Relaxed point defects in SnHf2GeNi2 (P-4m2)

Each is one defect in a periodic cell, named by the atoms that it adds and removes. Nearby atoms may have rearranged, and its site needn't be the most stable one. Unless it was free, the lattice is the bulk crystal's, which may come from another functional.

Ni in place of one Ge atom (Ge7Hf16Ni17Sn8, charge -1, atomic moments summing to 0.9 μB), loosely relaxed in r2SCAN+rVV10:
48
Lattice="0 8.3901 -5.9357 8.3901 0 -5.9357 -8.3901 0 -5.9357" pbc="T T T"
Ni -0.012 6.299 -16.254
Ge 2.086 6.28 -14.824
Ni 2.081 8.337 -13.374
Ni -2.102 8.389 -13.409
Sn -4.211 4.209 -11.861
Sn -0.013 4.197 -11.869
Hf -2.111 6.292 -11.863
Hf 6.281 6.294 -11.863
Sn -0.009 8.378 -11.86
Sn 4.181 8.375 -11.86
Sn 8.377 8.388 -11.868
Hf 2.102 2.099 -11.818
Hf -6.303 6.315 -11.848
Hf 2.088 6.271 -11.847
Ni -4.214 2.098 -10.339
Ni -0.051 2.098 -10.348
Ni -4.209 6.308 -10.318
Ni -0.013 6.287 -10.318
Ni 4.183 6.278 -10.317
Hf 0.02 0.021 -8.889
Hf 4.138 0.052 -8.892
Ge -2.119 2.097 -8.899
Ni 2.085 2.099 -8.899
Hf 4.141 4.146 -8.892
Hf -4.207 4.196 -8.901
Hf 0.016 4.178 -8.89
Hf 8.382 4.19 -8.899
Ge -2.115 6.302 -8.893
Ge 2.086 6.306 -8.889
Ge 6.278 6.285 -8.892
Ni -6.302 4.184 -7.462
Ni -2.102 4.198 -7.474
Ni 6.275 4.189 -7.47
Ni 2.08 4.248 -7.441
Hf 2.094 2.098 -6.01
Sn -4.194 0.003 -5.936
Hf -2.083 2.098 -5.946
Hf 6.267 2.098 -5.938
Sn -4.195 4.192 -5.936
Sn -0.008 4.207 -5.924
Ni -4.154 2.098 -4.429
Ni 0.007 2.098 -4.406
Hf -0.008 0.005 -2.963
Hf 4.183 0 -2.965
Ge -2.096 2.097 -2.974
Ge 2.089 2.097 -2.966
Ni -2.115 0.008 -1.534
Ni 2.089 0.012 -1.526

One interstitial Ni atom (Ge18Hf36Ni37Sn18, charge +2, atomic moments summing to 1.8 μB), relaxed in r2SCAN+rVV10:
109
Lattice="-4.195 -12.5851 0 -8.3901 8.3901 -5.9357 4.195 4.195 -11.8715" pbc="T T T"
Ni -4.194 6.292 -16.273
Ni -4.168 10.513 -16.272
Ni -6.293 -0.002 -16.206
Ge -6.295 -2.138 -14.807
Hf -8.508 -0.003 -14.795
Hf -4.081 0.001 -14.793
Ge -6.293 2.138 -14.81
Hf -4.188 4.204 -14.841
Ge -6.293 6.29 -14.846
Ge -2.095 6.292 -14.845
Hf -4.201 8.378 -14.843
Ni -6.293 0.001 -13.466
Ni -2.099 -4.192 -13.41
Ni -2.061 0.002 -13.383
Ni -6.292 4.201 -13.412
Ni -2.097 4.194 -13.415
Ni -6.293 8.392 -13.42
Ni -2.099 8.383 -13.41
Hf -2.106 -6.287 -11.877
Sn -4.196 -4.19 -11.875
Sn 0.001 -4.194 -11.874
Hf -6.294 -2.098 -11.86
Hf -2.095 -2.098 -11.857
Sn -8.391 0.001 -11.871
Sn -4.197 0.001 -11.868
Sn 0.014 -0.004 -11.864
Hf -6.292 2.099 -11.86
Hf -2.09 2.099 -11.86
Hf 2.092 2.094 -11.879
Sn -4.192 4.193 -11.876
Sn 0.001 4.195 -11.874
Hf -6.293 6.293 -11.879
Hf -2.098 6.29 -11.872
Sn -4.198 8.391 -11.882
Ni -4.194 -6.29 -10.337
Ni 0.027 -6.321 -10.334
Ni -8.391 -2.095 -10.339
Ni -4.2 -2.094 -10.336
Ni 0.001 -2.106 -10.332
Ni -8.39 2.095 -10.34
Ni -4.195 2.094 -10.337
Ni 0.005 2.099 -10.33
Ni -4.197 6.293 -10.339
Ge -2.114 -6.285 -8.903
Hf -8.379 -4.197 -8.92
Hf -4.197 -4.192 -8.908
Hf -0.007 -4.19 -8.904
Ge -10.487 -2.089 -8.928
Ge -6.292 -2.094 -8.906
Ge -2.1 -2.097 -8.905
Hf -8.382 0.003 -8.907
Hf -4.196 -0.001 -8.901
Hf -0.004 -0.007 -8.905
Ge -6.291 2.092 -8.91
Ge -2.098 2.094 -8.903
Ge 2.08 2.089 -8.904
Hf -8.392 4.19 -8.913
Hf -4.19 4.189 -8.911
Hf -0.017 4.196 -8.903
Ge -6.291 6.283 -8.932
Ge -2.098 6.293 -8.911
Ni -2.137 -8.389 -7.451
Ni -10.486 -4.195 -7.48
Ni -6.284 -4.194 -7.487
Ni -2.1 -4.198 -7.481
Ni -10.487 0.018 -7.491
Ni -6.293 -0.001 -7.472
Ni -2.099 -0.001 -7.477
Ni -6.291 4.178 -7.493
Ni -2.105 4.197 -7.474
Sn -8.353 -4.194 -5.97
Hf -10.486 -2.055 -6.009
Hf -6.292 6.25 -6.009
Sn -4.208 -8.393 -5.93
Hf -6.292 -6.296 -5.939
Hf -2.107 -6.29 -5.927
Sn -4.195 -4.195 -5.939
Sn -0.002 -4.198 -5.942
Hf -6.285 -2.093 -5.941
Hf -2.099 -2.1 -5.938
Sn -8.387 0.002 -5.939
Sn -4.191 0.002 -5.938
Sn -0.001 -0.003 -5.946
Hf -6.29 2.094 -5.936
Hf -2.099 2.095 -5.935
Hf 2.09 2.094 -5.934
Sn -8.388 4.192 -5.941
Sn -4.193 4.193 -5.939
Ni -8.421 -6.265 -4.395
Ni -4.204 -6.291 -4.396
Ni -8.417 -2.123 -4.397
Ni -4.199 -2.095 -4.399
Ni 0 -2.099 -4.404
Ni -4.196 2.103 -4.399
Ni -0.002 2.093 -4.397
Hf -4.199 -8.391 -2.971
Ge -6.276 -6.298 -2.963
Ge -2.097 -6.289 -2.975
Hf -4.181 -4.194 -2.968
Ge -6.275 -2.088 -2.964
Ge -2.096 -2.098 -2.975
Hf -4.196 0.004 -2.972
Hf -0.007 -0.004 -2.984
Ge -2.096 2.098 -2.974
Hf -4.191 4.186 -2.968
Ni -2.108 0.002 -1.552
Ni -2.09 -4.192 -1.54
Hf -2.096 -6.291 0
Sn -0.035 0.001 -0.036

Ge in place of one Ni atom (Ge19Hf36Ni35Sn18, charge +4), relaxed in r2SCAN+rVV10:
108
Lattice="-4.195 -12.5851 0 -8.3901 8.3901 -5.9357 4.195 4.195 -11.8715" pbc="T T T"
Ni -4.185 6.308 -16.274
Ni -4.191 10.491 -16.286
Ge -6.259 -2.121 -14.85
Hf -4.167 -0.037 -14.852
Hf -8.391 -0.166 -14.77
Hf -4.159 4.232 -14.849
Ge -6.264 6.321 -14.849
Ge -2.078 6.301 -14.849
Hf -4.184 8.393 -14.844
Ge -6.12 2.103 -14.716
Ni -2.09 -4.203 -13.414
Ni -6.301 0.022 -13.432
Ni -2.105 -0.006 -13.423
Ni -6.294 4.182 -13.43
Ni -2.093 4.198 -13.423
Ni -6.291 8.39 -13.428
Ni -2.093 8.397 -13.42
Hf -2.201 -6.295 -11.997
Sn -4.216 -4.175 -11.882
Sn 0 -4.096 -11.95
Hf -6.307 -2.089 -11.877
Hf -2.133 -2.078 -11.878
Sn -8.395 0.01 -11.85
Sn -4.21 0.016 -11.883
Sn -0.013 -0.013 -11.895
Hf -2.106 2.09 -11.882
Hf 2.07 2.072 -11.88
Sn -8.393 4.196 -11.85
Sn -4.189 4.195 -11.883
Sn -0.018 4.173 -11.887
Hf -6.29 6.292 -11.875
Hf -2.096 6.293 -11.882
Sn -4.193 8.388 -11.885
Hf -6.299 2.104 -11.813
Ni -0.005 -2.101 -10.352
Ni -4.174 -6.293 -10.345
Ge 0.001 -6.295 -10.299
Ni -8.396 -2.095 -10.344
Ni -4.213 -2.085 -10.348
Ni -8.396 2.1 -10.315
Ni -4.199 2.103 -10.336
Ni -0.008 2.082 -10.349
Ni -4.193 6.296 -10.347
Ge -10.481 -2.099 -8.954
Hf -8.385 -4.199 -8.918
Hf -4.233 -4.159 -8.917
Ge -6.308 -2.087 -8.911
Ge -2.133 -2.073 -8.917
Hf -8.387 -0.002 -8.899
Hf -4.21 0.01 -8.91
Hf -0.011 -0.005 -8.918
Ge -6.291 2.106 -8.889
Ge -2.111 2.086 -8.921
Ge 2.07 2.068 -8.921
Hf -8.384 4.202 -8.9
Hf -4.193 4.199 -8.915
Hf -0.034 4.156 -8.925
Ge -6.289 6.293 -8.918
Ge -2.096 6.292 -8.917
Ge -2.27 -6.291 -8.788
Hf -0.002 -4.027 -8.83
Ni -2.096 -8.371 -7.502
Ni -10.49 -4.187 -7.479
Ni -6.295 -4.193 -7.487
Ni -2.099 -4.212 -7.496
Ni -10.494 -0.006 -7.471
Ni -6.296 0.004 -7.478
Ni -2.104 -0.008 -7.492
Ni -6.281 4.202 -7.478
Ni -2.096 4.191 -7.494
Hf -10.387 -2.099 -6.051
Sn -4.195 -8.391 -5.966
Sn 0.001 -0.006 -5.969
Hf -2.094 2.088 -5.965
Hf 2.099 2.095 -5.957
Sn -8.386 8.287 -6.02
Hf -6.286 -6.301 -5.948
Hf -2.099 -6.29 -5.883
Sn -8.364 -4.213 -5.948
Sn -4.2 -4.199 -5.947
Hf -6.293 -2.095 -5.944
Hf -2.102 -2.099 -5.939
Sn -8.368 0.022 -5.938
Sn -4.194 -0.005 -5.947
Hf -10.459 2.121 -5.935
Hf -6.279 2.104 -5.939
Sn -8.373 4.206 -5.949
Sn -4.173 4.181 -5.949
Hf -6.256 6.271 -5.941
Ni -8.379 -6.305 -4.406
Ni -4.196 -6.301 -4.402
Ni -8.415 -2.096 -4.403
Ni -4.197 -2.1 -4.409
Ni 0.001 -2.091 -4.409
Ni -4.185 2.093 -4.408
Ni 0.006 2.095 -4.425
Hf -4.191 -8.405 -3.009
Ge -6.277 -6.302 -2.981
Ge -2.103 -6.287 -2.956
Hf -4.195 -4.192 -2.981
Ge -6.292 -2.1 -2.979
Ge -2.093 -2.102 -2.982
Hf -4.195 -0.006 -2.984
Hf 0.005 0.006 -3.013
Ge -2.092 2.091 -3.024
Hf -4.188 4.182 -2.98
Ni -2.097 -4.194 -1.542
Ni -2.089 0.002 -1.547

One interstitial Ni atom (Ge18Hf36Ni37Sn18, charge +3, atomic moments summing to 2.5 μB), relaxed in r2SCAN+rVV10:
109
Lattice="-4.195 -12.5851 0 -8.3901 8.3901 -5.9357 4.195 4.195 -11.8715" pbc="T T T"
Ni -4.195 6.292 -16.274
Ni -4.164 10.516 -16.271
Ni -6.293 -0.009 -16.199
Ge -6.298 -2.136 -14.809
Hf -8.51 0 -14.793
Hf -4.076 0 -14.793
Ge -6.297 2.139 -14.813
Hf -4.189 4.202 -14.842
Ge -6.296 6.292 -14.847
Ge -2.098 6.296 -14.847
Hf -4.202 8.375 -14.845
Ni -6.294 0.003 -13.471
Ni -2.098 -4.192 -13.411
Ni -2.06 0.001 -13.384
Ni -6.292 4.202 -13.412
Ni -2.096 4.195 -13.416
Ni -6.292 8.392 -13.421
Ni -2.098 8.385 -13.412
Hf -2.105 -6.287 -11.878
Sn -4.198 -4.187 -11.875
Sn -0.001 -4.193 -11.874
Hf -6.295 -2.097 -11.861
Hf -2.093 -2.099 -11.858
Sn -8.392 0.002 -11.872
Sn -4.2 0.002 -11.87
Sn 0.013 -0.001 -11.864
Hf -6.292 2.099 -11.863
Hf -2.089 2.098 -11.86
Hf 2.094 2.093 -11.879
Sn -4.193 4.194 -11.878
Sn -0.001 4.197 -11.875
Hf -6.293 6.292 -11.88
Hf -2.097 6.29 -11.875
Sn -4.2 8.392 -11.884
Ni -4.195 -6.289 -10.338
Ni 0.026 -6.321 -10.335
Ni -8.391 -2.096 -10.339
Ni -4.201 -2.093 -10.336
Ni 0 -2.106 -10.332
Ni -8.391 2.094 -10.34
Ni -4.196 2.093 -10.339
Ni 0.005 2.099 -10.331
Ni -4.197 6.292 -10.341
Ge -2.118 -6.28 -8.902
Hf -8.378 -4.198 -8.923
Hf -4.196 -4.192 -8.908
Hf -0.006 -4.19 -8.904
Ge -10.488 -2.088 -8.928
Ge -6.296 -2.091 -8.905
Ge -2.103 -2.094 -8.904
Hf -8.382 0.002 -8.908
Hf -4.195 -0.002 -8.902
Hf -0.003 -0.008 -8.906
Ge -6.294 2.094 -8.911
Ge -2.1 2.096 -8.904
Ge 2.078 2.091 -8.903
Hf -8.391 4.188 -8.913
Hf -4.189 4.187 -8.913
Hf -0.016 4.195 -8.905
Ge -6.293 6.285 -8.934
Ge -2.102 6.295 -8.91
Ni -2.138 -8.388 -7.452
Ni -10.484 -4.194 -7.481
Ni -6.283 -4.194 -7.486
Ni -2.1 -4.197 -7.481
Ni -10.486 0.017 -7.491
Ni -6.292 -0.001 -7.473
Ni -2.098 -0.001 -7.477
Ni -6.29 4.178 -7.494
Ni -2.104 4.196 -7.476
Sn -8.355 -4.193 -5.969
Hf -10.484 -2.055 -6.009
Hf -6.29 6.246 -6.014
Sn -4.21 -8.393 -5.93
Hf -6.288 -6.299 -5.94
Hf -2.106 -6.291 -5.926
Sn -4.196 -4.193 -5.937
Sn -0.004 -4.196 -5.942
Hf -6.283 -2.092 -5.94
Hf -2.098 -2.1 -5.938
Sn -8.388 0.003 -5.938
Sn -4.191 0.004 -5.939
Sn -0.001 -0.002 -5.947
Hf -10.485 2.099 -5.936
Hf -6.289 2.092 -5.938
Hf -2.097 2.093 -5.936
Hf 2.092 2.093 -5.934
Sn -8.389 4.195 -5.941
Sn -4.194 4.194 -5.939
Ni -8.422 -6.267 -4.395
Ni -4.204 -6.292 -4.396
Ni -8.419 -2.125 -4.398
Ni -4.199 -2.096 -4.398
Ni 0.001 -2.1 -4.404
Ni -4.195 2.101 -4.4
Ni -0.002 2.092 -4.397
Hf -4.197 -8.394 -2.972
Ge -6.278 -6.297 -2.963
Ge -2.099 -6.286 -2.974
Hf -4.179 -4.195 -2.967
Ge -6.276 -2.084 -2.965
Ge -2.097 -2.095 -2.976
Hf -4.194 0.002 -2.972
Hf -0.006 -0.006 -2.985
Ge -2.098 2.1 -2.974
Hf -4.187 4.181 -2.968
Ni -2.107 0.002 -1.552
Ni -2.089 -4.192 -1.54
Sn -0.036 0.003 -0.034

One interstitial Hf atom (Ge18Hf37Ni36Sn18, charge +4), relaxed in r2SCAN+rVV10:
109
Lattice="-4.195 -12.5851 0 -8.3901 8.3901 -5.9357 4.195 4.195 -11.8715" pbc="T T T"
Ni -4.191 6.291 -16.274
Ni -4.158 10.521 -16.283
Hf -6.289 -0.005 -16.164
Ge -6.3 6.281 -14.854
Hf -4.226 8.367 -14.856
Ge -6.293 -2.235 -14.779
Hf -8.646 0.002 -14.76
Hf -3.937 0.002 -14.752
Ge -6.296 2.236 -14.785
Hf -4.159 4.216 -14.847
Ge -2.084 6.3 -14.848
Ni -6.291 0 -13.477
Ni -2.098 -4.188 -13.411
Ni -2.027 0.004 -13.358
Ni -6.292 4.196 -13.422
Ni -2.086 4.198 -13.415
Ni -6.298 8.387 -13.427
Ni -2.099 8.388 -13.419
Hf -2.128 -6.264 -11.873
Sn -4.206 -4.183 -11.878
Sn -0.016 -4.178 -11.876
Sn -8.394 0.004 -11.861
Sn -4.197 0.003 -11.851
Sn 0.026 -0.006 -11.856
Hf 2.082 2.079 -11.873
Sn -4.191 4.187 -11.886
Sn 0.008 4.198 -11.873
Hf -6.292 6.288 -11.898
Hf -2.098 6.292 -11.878
Sn -4.197 8.391 -11.896
Hf -6.298 -2.085 -11.833
Hf -2.098 -2.095 -11.846
Hf -6.292 2.087 -11.837
Hf -2.081 2.105 -11.849
Ni -4.199 6.291 -10.353
Ni -4.206 -6.284 -10.337
Ni 0.027 -6.325 -10.343
Ni -8.396 -2.096 -10.343
Ni -4.206 -2.093 -10.332
Ni -0.003 -2.103 -10.33
Ni -8.391 2.096 -10.343
Ni -4.193 2.095 -10.337
Ni 0.003 2.1 -10.328
Ge -10.484 -2.093 -8.959
Ge -6.29 6.279 -8.969
Ge -2.146 -6.253 -8.906
Hf -8.393 -4.201 -8.95
Hf -4.209 -4.187 -8.907
Hf -0.038 -4.176 -8.911
Ge -6.298 -2.092 -8.898
Ge -2.112 -2.093 -8.9
Hf -8.379 0.008 -8.909
Hf -4.194 -0.001 -8.897
Hf -0.016 -0.011 -8.904
Ge -6.288 2.085 -8.91
Ge -2.099 2.09 -8.902
Ge 2.055 2.06 -8.912
Hf -8.396 4.186 -8.922
Hf -4.185 4.186 -8.921
Hf -0.036 4.199 -8.905
Ge -2.106 6.294 -8.916
Ni -10.486 -4.194 -7.451
Ni -6.285 -4.191 -7.494
Ni -2.111 -4.195 -7.478
Ni -10.484 0.039 -7.506
Ni -6.288 -0.001 -7.475
Ni -2.101 -0.004 -7.476
Ni -6.29 4.153 -7.513
Ni -2.107 4.195 -7.479
Ni -2.173 -8.385 -7.435
Hf -10.49 -1.978 -6.093
Hf -6.292 6.171 -6.104
Sn -8.306 -4.193 -6.015
Sn -0.002 -4.202 -5.951
Sn -0.001 -0.008 -5.953
Sn -4.22 -8.394 -5.923
Hf -6.274 -6.313 -5.94
Hf -2.117 -6.284 -5.919
Sn -4.202 -4.19 -5.936
Hf -6.265 -2.071 -5.931
Hf -2.099 -2.102 -5.937
Sn -8.368 0.015 -5.941
Sn -4.184 0.003 -5.937
Hf -6.28 2.091 -5.939
Hf -2.093 2.087 -5.94
Hf 2.082 2.089 -5.938
Sn -8.4 4.175 -5.949
Sn -4.175 4.178 -5.943
Ni -8.427 -6.257 -4.405
Ni -4.202 -6.287 -4.392
Ni -8.425 -2.13 -4.405
Ni -4.19 -2.093 -4.394
Ni 0.006 -2.105 -4.413
Ni -4.187 2.1 -4.399
Ni 0.001 2.091 -4.4
Hf -4.195 -8.391 -2.974
Ge -6.251 -6.323 -2.966
Ge -2.093 -6.282 -2.979
Hf -4.164 -4.191 -2.964
Ge -6.245 -2.06 -2.966
Ge -2.087 -2.095 -2.976
Hf -4.181 0.01 -2.971
Hf 0.004 -0.009 -3.012
Ge -2.082 2.094 -2.976
Hf -4.161 4.173 -2.977
Ni -2.106 0.005 -1.557
Ni -2.088 -4.191 -1.542
Sn -0.08 0.007 -0.08
Hf -2.097 -6.291 -0.002

Sn in place of one Ni atom (Ge18Hf36Ni35Sn19, charge +4), relaxed in r2SCAN+rVV10:
108
Lattice="-4.195 -12.5851 0 -8.3901 8.3901 -5.9357 4.195 4.195 -11.8715" pbc="T T T"
Ni -4.182 6.308 -16.278
Ni -4.19 10.463 -16.303
Ge -6.241 -2.139 -14.855
Hf -4.161 -0.039 -14.855
Hf -4.153 4.232 -14.85
Ge -6.248 6.335 -14.855
Ge -2.076 6.299 -14.853
Hf -4.18 8.388 -14.85
Hf -8.391 -0.278 -14.72
Ge -6.072 2.102 -14.685
Ni -2.095 -4.193 -13.429
Ni -6.291 0.009 -13.421
Ni -2.105 -0.001 -13.43
Ni -6.283 4.194 -13.42
Ni -2.092 4.198 -13.427
Ni -6.291 8.389 -13.433
Ni -2.094 8.393 -13.424
Hf -2.246 -6.295 -12.056
Sn -0.001 -4.067 -11.973
Sn -4.22 -4.164 -11.883
Hf -6.309 -2.09 -11.875
Hf -2.135 -2.068 -11.889
Sn -4.209 0.016 -11.883
Sn -0.014 -0.006 -11.904
Hf -2.109 2.091 -11.887
Hf 2.069 2.065 -11.893
Sn -4.185 4.198 -11.883
Sn -0.022 4.165 -11.889
Hf -6.288 6.293 -11.873
Hf -2.095 6.293 -11.886
Sn -4.193 8.384 -11.887
Sn -8.397 0.018 -11.839
Hf -6.294 2.105 -11.811
Sn -8.392 4.189 -11.84
Ni -4.185 -6.291 -10.352
Ni -0.006 -2.074 -10.37
Ni -0.012 2.082 -10.354
Ni -8.396 -2.097 -10.347
Ni -4.215 -2.08 -10.348
Ni -8.395 2.1 -10.313
Ni -4.198 2.104 -10.338
Ni -4.191 6.296 -10.349
Sn -0.001 -6.292 -10.248
Ge -10.482 -2.1 -8.975
Hf -8.381 -4.202 -8.922
Hf -4.24 -4.157 -8.918
Ge -6.309 -2.086 -8.913
Ge -2.151 -2.055 -8.922
Hf -8.383 -0.002 -8.899
Hf -4.213 0.015 -8.912
Hf -0.015 0 -8.925
Ge -6.291 2.107 -8.891
Ge -2.114 2.087 -8.926
Ge 2.054 2.052 -8.93
Hf -8.384 4.203 -8.902
Hf -4.192 4.199 -8.92
Hf -0.041 4.155 -8.927
Ge -6.288 6.29 -8.925
Ge -2.097 6.292 -8.922
Ge -2.319 -6.289 -8.756
Hf -0.003 -3.917 -8.78
Ni -2.107 -8.383 -7.492
Ni -10.485 -4.198 -7.496
Ni -6.297 -4.194 -7.49
Ni -2.111 -4.198 -7.485
Ni -10.49 0.003 -7.487
Ni -6.295 0.005 -7.481
Ni -2.104 -0.004 -7.495
Ni -6.279 4.199 -7.486
Ni -2.097 4.19 -7.498
Hf -10.342 -2.099 -6.113
Sn -4.199 -8.394 -5.97
Hf -6.286 -6.304 -5.954
Sn -4.194 -0.006 -5.951
Sn 0.001 -0.004 -5.973
Hf -2.096 2.087 -5.971
Hf 2.099 2.093 -5.96
Sn -8.371 4.199 -5.957
Sn -4.171 4.177 -5.955
Hf -6.253 6.26 -5.954
Sn -8.384 8.258 -6.043
Hf -2.105 -6.289 -5.88
Sn -8.361 -4.224 -5.949
Sn -4.205 -4.195 -5.948
Hf -6.294 -2.095 -5.949
Hf -2.105 -2.096 -5.938
Sn -8.364 0.03 -5.938
Hf -10.458 2.129 -5.948
Hf -6.274 2.104 -5.944
Ni -8.377 -6.31 -4.411
Ni -4.199 -6.299 -4.408
Ni -8.404 -2.098 -4.411
Ni -4.199 -2.098 -4.412
Ni 0 -2.092 -4.414
Ni -4.186 2.091 -4.413
Ni 0.005 2.094 -4.432
Hf -4.192 -8.401 -3.021
Ge -6.277 -6.299 -2.99
Ge -2.103 -6.284 -2.963
Hf -4.197 -4.19 -2.988
Ge -6.29 -2.099 -2.985
Ge -2.095 -2.104 -2.99
Hf -4.199 -0.008 -2.989
Hf 0.004 0.001 -3.025
Ge -2.091 2.09 -3.044
Hf -4.189 4.179 -2.984
Ni -2.098 -4.194 -1.552
Ni -2.093 -0.008 -1.563

Ge in place of one Ni atom (Ge19Hf36Ni35Sn18, charge +3, atomic moments summing to 0.8 μB), relaxed in r2SCAN+rVV10:
108
Lattice="-4.195 -12.5851 0 -8.3901 8.3901 -5.9357 4.195 4.195 -11.8715" pbc="T T T"
Ni -4.182 6.302 -16.276
Ni -4.188 10.481 -16.28
Ge -6.262 -2.123 -14.853
Hf -4.169 -0.038 -14.855
Hf -8.391 -0.149 -14.791
Hf -4.162 4.226 -14.849
Ge -6.261 6.324 -14.849
Ge -2.076 6.297 -14.849
Hf -4.183 8.389 -14.845
Ge -6.12 2.103 -14.718
Ni -2.091 -4.203 -13.417
Ni -6.301 0.015 -13.435
Ni -2.106 -0.004 -13.426
Ni -6.282 4.182 -13.423
Ni -2.091 4.196 -13.423
Ni -6.289 8.394 -13.428
Ni -2.091 8.396 -13.421
Hf -2.187 -6.298 -11.991
Sn -4.211 -4.178 -11.882
Sn -0.001 -4.089 -11.944
Hf -6.308 -2.09 -11.879
Hf -2.132 -2.075 -11.88
Sn -8.395 0.007 -11.861
Sn -4.212 0.016 -11.885
Sn -0.011 -0.009 -11.898
Hf -2.103 2.092 -11.882
Hf 2.078 2.075 -11.886
Sn -4.186 4.193 -11.883
Sn -0.012 4.176 -11.889
Hf -6.293 6.29 -11.88
Hf -2.095 6.292 -11.882
Sn -4.191 8.387 -11.887
Hf -6.299 2.104 -11.819
Sn -8.391 4.194 -11.847
Ni -0.005 -2.086 -10.356
Ni -4.174 -6.294 -10.344
Ge -0.013 -6.227 -10.259
Ni -8.396 -2.096 -10.345
Ni -4.215 -2.085 -10.349
Ni -8.396 2.095 -10.317
Ni -4.198 2.102 -10.337
Ni -0.005 2.085 -10.349
Ni -4.193 6.294 -10.348
Hf -8.387 -4.201 -8.921
Hf -4.231 -4.161 -8.916
Ge -10.481 -2.1 -8.948
Ge -6.31 -2.089 -8.913
Ge -2.134 -2.069 -8.917
Hf -8.391 -0.004 -8.901
Hf -4.211 0.009 -8.912
Hf -0.009 -0.004 -8.917
Ge -6.29 2.102 -8.891
Ge -2.111 2.086 -8.921
Ge 2.077 2.071 -8.922
Hf -8.386 4.2 -8.9
Hf -4.194 4.197 -8.917
Hf -0.033 4.155 -8.927
Ge -6.289 6.291 -8.922
Ge -2.095 6.292 -8.919
Ge -2.271 -6.289 -8.785
Hf 0.001 -3.987 -8.804
Ni -2.096 -8.373 -7.504
Ni -10.484 -4.191 -7.486
Ni -6.298 -4.194 -7.489
Ni -2.108 -4.212 -7.49
Ni -10.495 -0.01 -7.473
Ni -6.298 0 -7.479
Ni -2.106 -0.005 -7.492
Ni -6.281 4.199 -7.482
Ni -2.095 4.191 -7.494
Sn -4.193 -8.391 -5.967
Hf -10.408 -2.109 -6.039
Sn 0.002 -0.008 -5.968
Hf -2.094 2.088 -5.963
Hf 2.1 2.097 -5.955
Sn -4.176 4.181 -5.95
Sn -8.387 8.29 -6.014
Hf -6.288 -6.302 -5.949
Hf -2.098 -6.29 -5.886
Sn -8.369 -4.212 -5.95
Sn -4.202 -4.201 -5.947
Hf -6.293 -2.097 -5.943
Hf -2.1 -2.101 -5.942
Sn -8.375 0.013 -5.94
Sn -4.195 -0.006 -5.949
Hf -10.459 2.121 -5.937
Hf -6.281 2.1 -5.941
Sn -8.373 4.203 -5.949
Hf -6.264 6.271 -5.95
Ni -8.382 -6.305 -4.409
Ni -4.197 -6.302 -4.402
Ni -8.413 -2.101 -4.407
Ni -4.197 -2.1 -4.41
Ni 0.001 -2.094 -4.408
Ni -4.185 2.092 -4.411
Ni 0.006 2.093 -4.424
Hf -4.192 -8.408 -3.01
Ge -6.279 -6.302 -2.983
Ge -2.104 -6.291 -2.956
Hf -4.196 -4.194 -2.983
Ge -6.292 -2.1 -2.981
Ge -2.091 -2.103 -2.983
Hf -4.195 -0.007 -2.985
Hf 0.004 -0.001 -3.008
Ge -2.094 2.088 -3.021
Hf -4.187 4.181 -2.981
Ni -2.093 -0.003 -1.555
Ni -2.097 -4.195 -1.546
